Relaxed structures: amorphous SiO2/HfO2 with an oxide layer of 75% Zr and 25% Cs

Each slab has the added oxide between SiO2 below and HfO2 above. Learned potentials melted, quenched and relaxed it. DFT then relaxed only its middle, for up to 12 steps.

A slab (Cs2Hf24O109Si24Zr6), relaxed in r2SCAN:
165
Lattice="10.5 0 0 0 10.5 0 0 0 30" pbc="T T F"
O 8.882 0.385 5.303
O 0.942 1.291 5.397
O 3.593 0.827 5.531
O 0.524 9.231 5.526
O 6.196 0.616 5.616
O 0.556 6.672 5.758
Si 10.387 0.167 5.883
O 2.601 3.229 6.039
Si 7.65 1.052 6.149
Si 2.325 1.642 6.14
O 7.774 2.646 6.096
O 9.667 4.363 6.255
O 2.803 8.039 6.262
O 5.389 7.23 6.446
Si 1.197 8.036 6.379
Si 4.857 0.524 6.514
O 7.023 5.058 6.519
Si 0.125 5.529 6.824
Si 8.195 3.984 6.876
O 4.294 5.002 6.85
Si 5.708 5.776 7.107
Si 4.173 8.086 7.123
O 4.696 9.592 7.215
Si 2.924 4.26 7.254
O 10.269 0.291 7.494
O 1.544 5.079 7.484
O 7.701 0.554 7.701
O 2.305 1.253 7.743
O 4.858 1.587 7.772
O 9.619 6.216 7.918
O 0.794 8.129 7.976
O 8.791 8.791 8.398
Si 8.999 10.402 8.404
O 8.339 3.732 8.472
Si 3.509 1.893 8.649
O 3.883 7.493 8.617
O 3.242 3.494 8.659
O 5.988 5.991 8.695
Si 9.894 7.629 8.655
Si 4.959 6.84 9.653
O 8.922 0.467 9.909
Si 9.001 3.663 9.932
O 0.078 3.154 9.999
O 3.733 1.09 10.057
O 9.984 7.446 10.229
O 5.873 7.845 10.511
O 6.252 0.937 10.716
O 3.968 6.098 10.665
O 7.979 2.751 10.778
O 1.553 5.304 10.815
Si 7.838 1.161 10.919
O 9.334 4.91 10.942
Si 0.378 4.299 11.224
Si 4.761 0.74 11.326
O 1.765 7.809 11.384
Si 2.586 6.37 11.481
Cs 1.263 0.882 11.692
Si 0.141 7.788 11.66
Si 5.958 8.471 12.006
O 4.851 9.72 11.96
O 10.065 9.245 12.102
O 7.494 8.899 12.221
O 8.318 0.739 12.387
O 4.149 1.77 12.429
O 0.684 3.608 12.615
O 10.238 6.77 12.835
Si 8.711 9.732 12.9
O 2.984 6.22 13.005
O 5.756 7.313 13.141
Cs 7.076 3.517 13.595
O 9.917 1.685 14.147
Si 4.001 2.156 14.059
O 3.999 3.768 14.27
O 8.98 9.62 14.462
O 5.26 1.336 14.626
O 2.584 1.67 14.737
Zr 0.509 3.225 14.685
Zr 9.866 6.2 14.729
Si 6.252 7.398 14.728
O 1.248 5.228 14.949
Zr 3.226 5.639 14.866
O 9.356 4.334 14.977
O 6.332 8.982 14.977
O 7.613 6.535 15.172
O 5.137 6.556 15.581
Hf 9.601 0.612 15.749
Hf 5.964 0.122 16.048
O 7.622 1.3 15.964
O 2.738 7.527 15.977
O 0.877 10.044 16.098
O 10.196 7.282 16.3
O 0.558 2.13 16.403
Hf 2.251 0.976 16.715
O 4.226 0.658 16.926
O 3.356 5.059 16.875
Zr 1.181 8.261 17.063
O 5.214 8.769 17.323
O 5.956 3.223 17.378
Zr 7.307 5.763 17.361
Zr 4.115 7.138 17.555
O 9.143 0.759 17.834
Hf 7.569 2.171 17.95
O 8.451 4.179 17.928
O 2.663 2.482 18.142
Hf 4.249 3.871 18.071
O 8.044 7.349 18.056
O 2.542 9.778 18.114
O 6.382 0.54 18.222
O 5.488 5.749 18.224
O 2.231 7.017 18.463
Hf 4.723 10.072 18.791
O 0.093 9.043 18.894
O 10.428 5.952 19.219
O 10.495 2.39 19.368
Hf 9.662 0.465 19.731
Hf 9.218 7.588 19.69
Hf 9.536 4.177 19.771
O 3.997 8.236 19.753
O 3.6 4.324 19.912
O 3.699 0.81 20.006
O 7.97 2.396 19.96
Hf 1.941 2.386 20.057
Hf 2.016 9.234 20.064
O 8.059 5.837 20.188
Hf 1.803 5.965 20.155
O 8.272 9.451 20.186
O 1.11 0.495 20.441
O 1.05 4.172 20.591
O 1.091 7.684 20.847
O 5.621 9.615 21.121
O 5.546 2.556 21.283
O 5.534 6.046 21.305
O 9.027 0.814 21.74
O 9.011 4.111 21.745
O 3.073 2.513 21.846
Hf 4.609 4.306 21.835
O 3.105 6.08 21.819
O 8.96 7.67 21.768
Hf 4.642 7.805 21.813
Hf 4.618 0.826 21.875
O 3.132 9.485 21.864
Hf 7.502 2.514 22.111
Hf 7.502 6.017 22.11
Hf 7.502 9.515 22.114
O 6.612 0.764 22.736
O 6.614 4.265 22.729
O 6.612 7.764 22.738
O 0.587 2.505 22.767
O 0.587 6.01 22.77
O 0.586 9.508 22.779
Hf 10.024 0.762 23.483
Hf 10.026 4.263 23.471
Hf 10.024 7.763 23.479
O 3.664 0.761 23.657
Hf 2.338 2.51 23.704
O 3.666 4.264 23.655
Hf 2.339 6.011 23.706
O 3.668 7.763 23.667
Hf 2.339 9.508 23.709
O 8.81 2.512 23.83
O 8.808 6.007 23.826
O 8.807 9.509 23.836
O 1.299 4.258 24.543
O 1.299 0.763 24.552
O 1.298 7.757 24.551

A slab (Cs2Hf24O109Si24Zr6), relaxed in r2SCAN:
165
Lattice="10.5 0 0 0 10.5 0 0 0 30" pbc="T T F"
O 8.595 2.858 5.407
O 0.786 3.398 5.583
O 10.207 0.818 5.671
O 5.875 2.416 5.728
O 2.65 5.409 5.745
O 3.262 2.797 5.882
O 1.741 9.798 5.947
Si 10.053 2.413 6.009
O 3.583 8.041 5.955
O 4.184 0.282 6.167
Si 7.246 3.088 6.308
Si 2.167 3.931 6.286
Si 4.482 1.883 6.412
O 9.866 8.601 6.365
O 5.073 6.066 6.519
Si 3.209 9.513 6.543
Si 0.245 10.005 6.481
O 7.181 4.684 6.59
Si 3.532 6.531 6.559
O 7.477 7.368 6.557
Si 6.567 6.095 7.094
Si 8.673 8.107 7.389
O 10.048 2.59 7.619
O 7.49 2.323 7.717
O 2.063 4.099 7.921
O 4.572 2.184 8.001
O 2.935 6.519 8.08
O 3.147 9.309 8.145
O 0.291 10.341 8.071
O 8.343 9.506 8.184
Si 8.811 2.454 8.639
O 6.499 6.269 8.715
O 8.938 7.068 8.658
O 6.082 0.156 9.027
Si 2.335 5.307 8.991
Si 9.527 10.202 9.081
Si 5.049 1.406 9.286
O 9.013 1.157 9.573
O 8.652 3.744 9.563
Si 7.637 6.865 9.697
Si 3.46 9.656 9.711
O 0.928 5.554 9.755
O 3.693 0.757 9.881
O 3.408 4.938 10.143
O 5.716 2.423 10.345
O 7.227 8.328 10.291
Si 6.282 9.645 10.321
O 4.797 8.971 10.376
O 9.909 9.392 10.404
O 2.299 9.297 10.747
O 7.775 5.765 10.896
Si 8.395 4.256 11.064
Si 0.533 5.623 11.336
O 6.755 0.268 11.47
O 0.173 7.146 11.607
Si 6.409 1.886 11.707
O 9.849 4.547 11.731
Si 3.284 4.694 11.755
Si 10.147 8.653 11.835
O 7.624 3.03 11.901
O 3.29 3.081 11.965
O 1.789 5.169 12.233
Si 2.372 9.573 12.377
O 4.321 5.536 12.624
O 8.788 8.51 12.644
O 0.759 9.519 12.678
O 2.951 0.573 12.774
O 5.366 1.866 12.957
Si 3.716 1.998 13.091
O 3.228 8.436 13.09
Cs 10.36 1.832 13.477
Zr 4.298 7.001 14.051
O 6.149 7.532 14.105
Zr 8.14 7.776 14.368
O 3.302 2.552 14.541
O 9.398 6.393 15.038
O 8.397 9.462 15.21
O 3.913 5.571 15.492
O 3.448 8.046 15.81
O 0.749 9.069 15.751
Zr 2.686 3.954 15.932
O 0.735 4.393 15.914
Cs 5.421 10.412 16.053
O 10.054 1.286 16.317
Si 2.022 8.517 16.535
Hf 10.153 6.02 16.821
Zr 9.586 9.845 16.785
O 1.612 7.044 17.189
O 5.868 7.241 17.163
O 2.078 2.642 17.269
Zr 10.384 2.852 17.395
O 8.927 4.43 17.378
Hf 4.033 6.629 17.399
O 8.901 7.598 17.386
O 2.617 9.651 17.552
O 7.911 10.463 17.629
O 3.414 4.707 17.826
Hf 7.315 7.376 18.632
O 0.185 9.729 18.746
O 0.662 4.83 18.756
O 8.932 2.269 18.851
O 6.272 5.413 18.933
O 5.994 9.195 18.986
O 0.864 2.01 19.136
Hf 2.043 0.177 19.171
O 6.386 2.138 19.173
Hf 2.324 3.575 19.218
Zr 7.769 3.969 19.244
Hf 7.366 0.243 19.446
O 3.418 1.725 19.502
O 4.086 7.026 19.482
O 8.653 5.976 19.567
O 8.277 8.734 19.881
O 3.087 9.537 20.322
O 3.802 4.021 20.523
Hf 10.314 5.468 20.545
Hf 5.095 5.58 20.549
Hf 5.01 2.237 20.604
Hf 4.863 8.872 20.561
Hf 10.052 9.167 20.596
Hf 10.04 2.06 20.655
O 8.996 3.831 20.849
O 8.812 0.469 20.851
O 5.839 0.306 21.036
O 0.502 7.347 20.974
O 0.882 0.321 21.072
O 1.077 3.788 21.07
O 6.286 3.876 21.08
O 6.121 7.281 21.106
O 4.973 2.076 22.74
O 10.224 2.082 22.734
O 4.97 5.579 22.738
O 10.218 5.581 22.735
O 4.972 9.079 22.741
O 10.221 9.073 22.737
O 2.249 2.074 22.936
O 7.501 2.076 22.927
O 2.247 5.576 22.94
O 7.497 5.576 22.928
O 2.249 9.069 22.939
O 7.499 9.076 22.928
Hf 1.136 0.323 23.221
Hf 6.383 0.326 23.222
Hf 1.135 3.825 23.221
Hf 6.383 3.825 23.218
Hf 1.133 7.323 23.227
Hf 6.383 7.326 23.217
Hf 3.72 2.073 24.325
Hf 8.97 2.076 24.317
Hf 3.721 5.573 24.326
Hf 8.967 5.575 24.319
Hf 3.72 9.072 24.327
Hf 8.968 9.074 24.319
O 5.014 0.328 24.697
O 7.822 0.326 24.745
O 10.262 0.328 24.688
O 5.013 3.825 24.691
O 7.82 3.825 24.745
O 10.261 3.828 24.69
O 5.016 7.326 24.694
O 7.821 7.326 24.743
O 10.262 7.324 24.699
O 2.572 0.322 24.75
O 2.572 3.824 24.752
O 2.574 7.323 24.758

A slab (Cs2Hf24O109Si24Zr6), relaxed in r2SCAN:
165
Lattice="10.5 0 0 0 10.5 0 0 0 29" pbc="T T F"
O 2.804 2.815 5.032
O 8.186 3.61 5.013
O 4.209 0.537 5.243
O 5.684 2.677 5.179
O 9.304 6.249 5.269
O 7.726 0.898 5.397
O 0.268 4.088 5.353
O 0.856 7.983 5.454
Si 4.201 2.12 5.605
Si 7.235 2.443 5.688
Si 9.264 4.665 5.686
O 8.827 8.846 5.696
O 6.186 9.282 5.675
O 3.549 8.567 5.762
Si 1.425 3.113 5.923
Si 9.853 7.605 6.006
Si 4.667 9.713 6.063
Si 7.643 9.903 6.088
O 0.707 1.694 6.317
Si 2.077 8.446 6.438
O 1.689 9.894 7.043
O 4.124 2.274 7.21
O 8.797 4.752 7.241
O 7.365 2.613 7.31
O 1.978 3.761 7.309
Si 0.971 0.713 7.6
O 10.065 7.369 7.632
O 2.145 7.383 7.671
O 4.688 10.034 7.652
O 7.71 10.076 7.699
Si 2.926 2.761 8.177
Si 7.881 3.848 8.227
O 10.11 0.345 8.363
O 1.993 1.491 8.607
Si 0.854 7.152 8.635
Si 8.409 0.839 8.86
Si 5.519 10.432 9.049
O 8.736 2.623 9.117
O 6.798 4.648 9.072
O 6.715 1.001 9.207
O 3.522 3.545 9.411
O 0.909 5.761 9.489
O 5.826 8.933 9.589
O 0.765 8.337 9.748
O 4.568 0.572 10.302
O 8.752 0.233 10.427
Si 6.506 5.23 10.544
O 6.828 6.781 10.495
Si 3.709 3.928 10.937
Si 6.156 8.167 10.941
O 4.972 4.935 11.01
Si 0.988 5.48 11.091
Cs 0.787 1.6 11.385
Si 0.738 8.402 11.358
O 2.326 4.618 11.46
O 10.175 4.704 11.614
Si 4.932 1.252 11.732
O 7.469 4.609 11.659
Si 8.545 9.884 11.75
O 3.979 2.602 11.821
O 7.218 8.991 11.83
O 1.026 6.884 11.878
O 4.874 7.832 11.868
O 9.84 8.928 11.966
O 1.939 9.287 11.979
O 6.439 1.776 12.121
Si 8.84 4.416 12.491
O 8.907 2.812 12.682
O 4.565 0.166 12.91
Zr 3.442 8.505 13.03
O 8.469 0.343 13.087
Si 7.716 1.789 13.142
O 8.719 5.271 13.852
Cs 5.175 4.864 14.093
O 2.864 6.939 14.057
O 3.996 1.949 14.589
O 7.317 2.374 14.595
Si 4.669 0.423 14.678
O 3.597 9.583 14.762
O 6.206 10.409 14.959
O 2.49 4.206 15.659
Zr 1.898 6.172 15.69
O 7.835 7.74 15.684
Zr 8.684 5.952 15.763
O 0.024 6.823 15.775
Zr 7.69 9.671 16.128
Zr 2.803 2.332 16.193
O 1.53 0.711 16.263
O 9.625 4.119 16.309
O 8.958 0.81 16.398
Zr 8.08 2.81 16.394
O 4.303 0.592 16.47
O 6.892 4.578 16.608
O 2.598 7.66 16.637
Hf 2.767 9.606 16.642
O 6.597 9.784 17.765
O 6.566 2.279 17.892
O 1.213 2.569 17.919
O 4.168 5.661 17.924
O 1.262 5.816 17.853
O 9.117 9.207 17.91
Hf 0.007 0.722 18.029
O 3.921 2.596 17.976
O 1.118 9.388 18.001
O 9.098 6.013 18.064
O 9.199 2.538 18.213
Hf 5.345 4.167 18.229
Hf 0.021 7.614 18.239
O 3.811 9.607 18.333
Hf 5.221 0.67 18.404
Hf 0.037 4.229 18.394
O 6.848 4.308 19.549
Hf 2.889 5.953 19.482
O 6.825 7.638 19.53
Hf 7.853 9.353 19.54
O 1.55 0.71 19.634
Hf 7.871 2.345 19.689
Hf 2.597 2.465 19.655
Hf 7.926 6.058 19.72
O 1.439 7.525 19.696
O 1.587 4.24 19.804
Hf 2.501 9.246 19.77
O 6.754 0.641 19.886
O 9.328 0.656 19.884
O 4.125 0.956 20.089
O 4.168 4.197 20.052
O 9.36 4.242 20.098
O 3.881 7.683 20.147
O 9.345 7.724 20.057
O 2.933 2.457 21.728
O 8.184 2.465 21.731
O 2.938 5.963 21.727
O 8.186 5.962 21.733
O 2.937 9.469 21.731
O 8.188 9.462 21.732
O 0.212 2.463 21.927
O 5.462 2.461 21.925
O 0.214 5.961 21.921
O 5.464 5.963 21.928
O 0.214 9.462 21.929
O 5.466 9.463 21.922
Hf 4.347 0.711 22.215
Hf 9.6 0.712 22.215
Hf 4.351 4.212 22.211
Hf 9.598 4.212 22.216
Hf 4.352 7.714 22.213
Hf 9.6 7.711 22.216
Hf 1.685 2.461 23.314
Hf 6.933 2.461 23.315
Hf 1.686 5.96 23.31
Hf 6.936 5.961 23.318
Hf 1.686 9.462 23.317
Hf 6.935 9.462 23.315
O 0.537 0.713 23.743
O 2.979 0.713 23.691
O 5.786 0.711 23.741
O 8.227 0.714 23.686
O 0.539 4.215 23.741
O 2.98 4.211 23.681
O 5.788 4.212 23.74
O 8.229 4.214 23.691
O 0.539 7.709 23.741
O 2.98 7.714 23.683
O 5.789 7.715 23.743
O 8.23 7.712 23.689

A slab (Cs2Hf24O109Si24Zr6), relaxed in r2SCAN:
165
Lattice="10.5 0 0 0 10.5 0 0 0 29" pbc="T T F"
O 7.322 1.73 5.036
O 6.641 9.567 5.116
O 9.236 10.458 5.144
O 7.495 7.1 5.302
O 0.609 8.67 5.261
O 7.77 4.581 5.354
O 1.306 0.767 5.504
Si 7.697 0.242 5.588
O 10.034 6.24 5.567
O 4.83 7.526 5.703
O 2.22 6.694 5.761
Si 6.352 8.117 5.848
Si 0.179 10.134 5.799
Si 7.357 3.101 5.942
Si 8.454 5.959 5.944
O 3.028 2.708 5.975
O 4.219 4.967 6.064
Si 0.727 7.261 6.061
Si 3.73 6.478 6.328
O 5.844 3.1 6.56
Si 1.938 1.7 6.676
Si 4.263 3.494 6.731
O 8.655 2.882 6.871
O 7.672 0.173 7.222
O 6.643 8.289 7.431
O 0.143 10.117 7.429
O 0.671 2.4 7.477
O 8.443 6.073 7.577
O 0.541 7.594 7.662
O 2.887 0.908 7.763
O 3.634 6.554 7.926
Si 9.725 2.888 8.058
Si 7.491 9.409 8.231
O 3.903 3.24 8.323
Si 0.024 8.908 8.51
O 10.012 4.357 8.693
O 8.903 8.844 8.795
Si 9.042 5.607 8.991
Si 3.385 1.853 9.194
O 9.177 2.006 9.36
Si 3.492 6.943 9.448
O 6.458 9.736 9.4
O 4.876 1.377 9.846
O 7.711 5.199 9.845
O 3.223 8.514 9.775
O 0.755 9.225 9.871
O 2.324 5.937 9.976
O 9.931 6.494 10.044
O 2.537 0.706 10.179
O 4.867 6.487 10.201
O 2.604 3.11 10.392
Si 2.224 9.659 10.402
Si 5.907 0.295 10.459
Si 8.596 1.872 10.872
Si 2.344 4.601 10.903
O 7.232 1.035 11.005
Si 7.718 4.793 11.402
O 8.193 3.281 11.554
O 0.863 4.75 11.629
Si 10.316 6.031 11.581
Si 4.898 5.937 11.711
O 5.298 9.87 11.678
O 9.671 1.202 11.918
O 3.58 5.005 11.994
O 6.239 5.052 12.033
O 2.109 9.51 12.022
O 8.841 5.638 12.236
O 0.39 7.231 12.488
O 4.991 7.253 12.667
Si 5.312 8.848 12.939
Cs 3.121 1.889 13.072
Si 9.551 1.041 13.53
Zr 1.106 8.775 13.505
O 6.754 8.84 13.725
O 4.123 9.363 13.894
O 9.988 9.976 13.944
O 8.049 1.1 14.127
O 0 2.146 14.276
Cs 6.949 5.978 14.955
O 1.776 9.868 15.137
Zr 7.542 9.964 15.167
O 0.621 7.58 15.368
O 1.498 4.293 15.78
Zr 3.881 9.848 15.817
O 5.839 10.461 15.832
Zr 0.151 2.862 16.127
O 8.768 8.622 16.34
O 9.483 4.542 16.399
Zr 0.639 5.946 16.426
Hf 0.216 9.567 16.391
O 9.714 0.875 16.541
O 3.163 1.127 16.475
O 3.766 7.986 16.46
O 1.705 9.315 17.837
O 2.021 6.136 18.014
O 7.449 6.29 18.118
O 9.989 6.442 18.136
O 7.513 2.818 18.174
O 10.01 2.808 18.227
O 2.099 2.975 18.193
O 7.348 9.908 18.169
O 4.668 2.963 18.272
O 4.597 6.19 18.322
O 4.387 9.898 18.267
Hf 3.422 1.318 18.377
Zr 3.389 7.975 18.377
Hf 8.49 8.109 18.431
O 9.854 9.738 18.406
Hf 8.638 1.057 18.539
Hf 8.594 4.556 18.463
Hf 3.368 4.566 18.692
O 1.87 0.946 19.707
Hf 6.03 6.329 19.739
Hf 5.925 9.872 19.701
Hf 0.797 2.786 19.782
Hf 6.076 2.817 19.757
Hf 0.74 6.329 19.799
Hf 0.81 9.683 19.769
O 7.099 8.104 19.902
O 7.158 1.077 19.999
O 7.15 4.583 19.954
O 1.928 7.971 19.989
O 1.911 4.605 20.111
O 9.853 4.59 20.114
O 4.639 8.075 20.146
O 4.653 1.13 20.178
O 9.873 1.113 20.197
O 9.837 7.985 20.194
O 4.628 4.551 20.27
O 0.516 2.813 21.874
O 5.764 2.818 21.867
O 0.517 6.318 21.873
O 5.765 6.314 21.865
O 0.517 9.815 21.877
O 5.766 9.815 21.867
O 3.235 2.816 22.059
O 8.489 2.817 22.067
O 3.239 6.316 22.067
O 8.488 6.319 22.061
O 3.238 9.818 22.06
O 8.491 9.816 22.067
Hf 4.355 1.068 22.346
Hf 4.352 4.565 22.349
Hf 4.355 8.068 22.346
Hf 9.606 1.067 22.359
Hf 9.602 4.569 22.352
Hf 9.607 8.066 22.358
Hf 1.768 2.814 23.457
Hf 7.016 2.816 23.453
Hf 1.768 6.316 23.457
Hf 7.016 6.315 23.452
Hf 1.773 9.815 23.458
Hf 7.019 9.814 23.453
O 0.474 1.067 23.834
O 5.722 1.069 23.82
O 0.471 4.57 23.825
O 5.718 4.566 23.824
O 0.476 8.065 23.832
O 5.723 8.067 23.821
O 2.918 1.066 23.876
O 8.163 1.066 23.88
O 2.913 4.562 23.877
O 8.161 4.568 23.876
O 2.919 8.069 23.876
O 8.165 8.064 23.88

A slab (Cs2Hf24O109Si24Zr6), relaxed in r2SCAN:
165
Lattice="10.5 0 0 0 10.5 0 0 0 30" pbc="T T F"
O 2.17 0.05 5.444
O 9.89 1.242 5.404
O 4.675 0.869 5.469
O 7.197 1.579 5.646
O 4.207 8.718 5.806
O 5.341 3.475 5.925
Si 0.76 0.581 6.097
Si 3.661 10.243 6.074
Si 5.706 1.906 6.189
O 4.379 6.017 6.183
O 2.787 3.875 6.286
Si 8.631 1.666 6.397
Si 4.265 4.461 6.638
Si 4.683 7.5 6.796
O 0.191 9.733 6.803
O 1.183 1.843 7.022
O 8.65 3.185 6.986
O 0.354 4.46 6.954
O 6.298 7.531 7.058
Si 1.56 3.396 7.233
O 8.454 5.859 7.361
O 8.646 0.603 7.639
Si 9.352 4.511 7.59
O 3.704 10.429 7.699
O 5.608 1.663 7.806
Si 7.62 7.162 7.945
O 8.622 8.437 7.942
Si 9.533 9.768 7.946
O 3.813 7.754 8.152
O 4.452 4.374 8.263
Si 4.726 0.668 8.729
O 2.054 3.38 8.779
O 9.582 4.357 9.186
O 2.558 5.792 9.35
O 10.379 9.906 9.306
Si 3.239 4.322 9.366
O 7.111 6.873 9.455
Si 3.295 7.199 9.579
O 5.737 10.201 9.575
O 3.8 1.42 9.82
O 10.46 6.723 10.144
Si 10.019 5.183 10.476
O 4.599 7.005 10.48
O 2.217 8.052 10.461
O 3.822 4.025 10.826
Si 6.175 7.005 10.774
Si 0.14 10.378 10.819
O 1.667 0.416 11.074
O 9.455 0.928 11.13
Si 3.215 0.897 11.239
Si 0.833 7.58 11.213
Si 5.882 10 11.202
O 0.701 4.406 11.267
O 7.599 3.059 11.49
O 6.416 8.477 11.48
O 8.845 5.36 11.554
O 6.396 5.682 11.679
O 0.106 8.971 11.694
O 4.327 10.263 11.737
O 6.952 0.531 11.872
Si 8.216 1.602 11.992
Si 7.538 4.59 12.113
O 3.195 2.055 12.356
Si 3.659 3.624 12.4
O 1.012 6.642 12.558
Si 1.005 4.965 12.784
O 2.52 4.527 13.113
O 4.987 3.808 13.259
O 8.911 1.84 13.412
O 7.594 4.551 13.73
O 10.467 4.405 13.858
Cs 2.29 9.628 14.163
Zr 9.027 3.262 14.86
O 6.917 2.222 14.98
Cs 8.956 7.384 14.973
Zr 5.868 3.996 15.061
O 6.028 8.963 15.416
O 4.439 0.601 15.537
Zr 6.402 0.497 15.87
O 5.204 5.81 16.077
O 9.787 1.983 16.209
O 4.407 3.33 16.235
O 7.616 4.259 16.348
O 0.348 9.24 16.433
O 9.992 4.765 16.518
Zr 5.036 7.765 16.59
O 3.089 8.121 16.596
O 1.809 1.934 16.828
Zr 3.705 1.439 17.148
O 8.002 10.156 17.052
Hf 9.962 0.25 17.269
O 2.178 4.871 17.431
Si 8.688 4.619 17.509
O 5.932 1.507 17.56
Hf 0.827 3.477 17.56
Zr 4.097 4.74 17.7
Hf 1.708 8.576 17.957
O 6.423 8.017 18.058
O 9.286 3.401 18.43
O 3.801 10.354 18.378
O 1.086 10.42 18.527
O 8.349 5.797 18.577
O 4.436 6.616 18.646
O 5.994 4.389 18.671
O 0.35 7.315 18.66
O 3.847 2.915 18.84
Hf 7.477 9.5 19.025
O 9.263 10.4 19.248
Hf 5.991 2.362 19.416
Hf 6.425 6.295 19.363
O 1.058 3.159 19.536
O 6.151 0.177 19.788
O 2.567 8.568 19.925
O 7.85 7.787 20.119
Hf 9.696 6.992 20.223
O 7.616 2.792 20.327
Hf 4.096 10.259 20.364
Hf 9.497 3.292 20.491
O 2.809 5.046 20.528
Hf 0.584 10.432 20.457
Hf 2.839 3.027 20.641
Hf 3.613 6.861 20.614
O 2.353 0.956 20.666
O 4.734 1.846 20.963
O 10.086 5.172 20.978
O 5.402 5.737 20.952
O 4.929 8.527 21.02
O 10.266 1.601 21.124
O 0.012 8.601 21.077
O 3.784 3.395 22.688
O 9.035 3.388 22.684
O 3.777 6.904 22.692
O 9.029 6.898 22.685
O 3.775 10.402 22.689
O 9.025 10.399 22.683
O 1.062 3.396 22.877
O 6.312 3.397 22.876
O 1.055 6.898 22.884
O 6.304 6.899 22.886
O 1.053 10.399 22.883
O 6.303 10.398 22.885
Hf 5.191 1.649 23.172
Hf 10.441 1.648 23.169
Hf 5.195 5.146 23.173
Hf 10.446 5.144 23.168
Hf 5.188 8.65 23.177
Hf 10.44 8.649 23.169
Hf 2.528 3.396 24.271
Hf 7.779 3.393 24.268
Hf 2.526 6.898 24.274
Hf 7.779 6.896 24.27
Hf 2.524 10.399 24.273
Hf 7.776 10.397 24.27
O 3.819 1.649 24.646
O 9.069 1.643 24.642
O 3.823 5.147 24.642
O 9.073 5.143 24.636
O 9.069 8.648 24.64
O 3.817 8.654 24.649
O 6.629 1.65 24.698
O 1.377 1.652 24.698
O 1.382 5.146 24.697
O 6.634 5.144 24.697
O 1.377 8.649 24.697
O 6.629 8.648 24.7
